Relaxed structures: I41/amd Mo2N(001) on Fm-3m TaC(100)

1 cell of Mo2N(001) on 2 of TaC(100), with [010] along [001]; the film is strained by +4.7% and +4.7% in the plane and −4.2% along its normal. The learned potential PET-MAD placed the film on the substrate, for up to three pairs of terminations. DFT then relaxed up to 6 Å on each side of the interface, with the rest of the substrate held and the rest of the film rigid, and the same atoms of each slab alone.

The interface (12 C, 12 Mo, 6 N and 12 Ta atoms), relaxed in r2SCAN+rVV10:
42
Lattice="3.1504 3.1504 0 -3.1504 3.1504 0 0 0 36" pbc="T T F"
C -3.147 3.153 6.556
C 0.004 3.153 6.556
Ta -1.571 1.579 6.779
Ta 1.579 1.579 6.779
C -1.575 1.576 8.837
C 1.576 1.576 8.837
Ta 0 0 8.916
Ta 0 3.15 8.916
C 0 0 11.088
Ta -1.575 1.575 11.088
Ta 1.575 1.575 11.088
C 0 3.15 11.088
C -1.575 1.576 13.323
C -1.574 4.725 13.323
Ta 0 0 13.356
Ta 0 3.151 13.358
Ta -1.573 1.574 15.556
C -3.15 3.149 15.598
C 0 3.152 15.569
Ta -1.572 4.724 15.577
C -1.576 1.576 17.814
C 1.564 1.586 17.765
Ta -3.149 3.149 17.783
Ta -0.016 3.165 17.789
N 0.06 3.085 19.908
Mo -1.461 4.638 19.881
Mo 1.542 4.751 19.969
Mo -0.055 0.057 21.668
N 1.361 1.774 21.899
Mo -0.17 3.299 21.919
Mo 1.453 4.834 23.55
N 2.998 3.286 23.718
Mo 1.392 1.753 23.932
Mo -0.191 3.333 25.428
N 1.501 4.79 25.607
Mo 3.035 3.252 25.771
Mo 1.441 1.698 27.447
N -0.027 3.16 27.445
Mo 1.418 4.867 27.663
Mo 3.04 3.257 29.207
Mo -0.323 3.449 29.349
N 1.344 1.787 29.564

The strained slab of I41/amd Mo2N(001) alone (12 Mo and 6 N atoms), relaxed in r2SCAN+rVV10:
18
Lattice="3.1504 3.1504 0 -3.1504 3.1504 0 0 0 23.04" pbc="T T F"
N 0.004 3.156 6.599
Mo -1.497 4.662 6.829
Mo -1.63 1.64 6.982
Mo -0.032 0.041 8.514
N 1.352 1.802 8.736
Mo -0.111 3.266 8.708
Mo -1.67 1.681 10.401
N -0.137 0.145 10.58
Mo 1.435 1.723 10.774
Mo -0.129 3.288 12.273
N -1.588 1.594 12.453
Mo -0.054 0.056 12.617
Mo 1.502 1.652 14.293
N 0.035 3.115 14.29
Mo -1.67 1.672 14.508
Mo -0.049 0.061 16.052
Mo -0.261 3.404 16.195
N 1.405 1.742 16.409
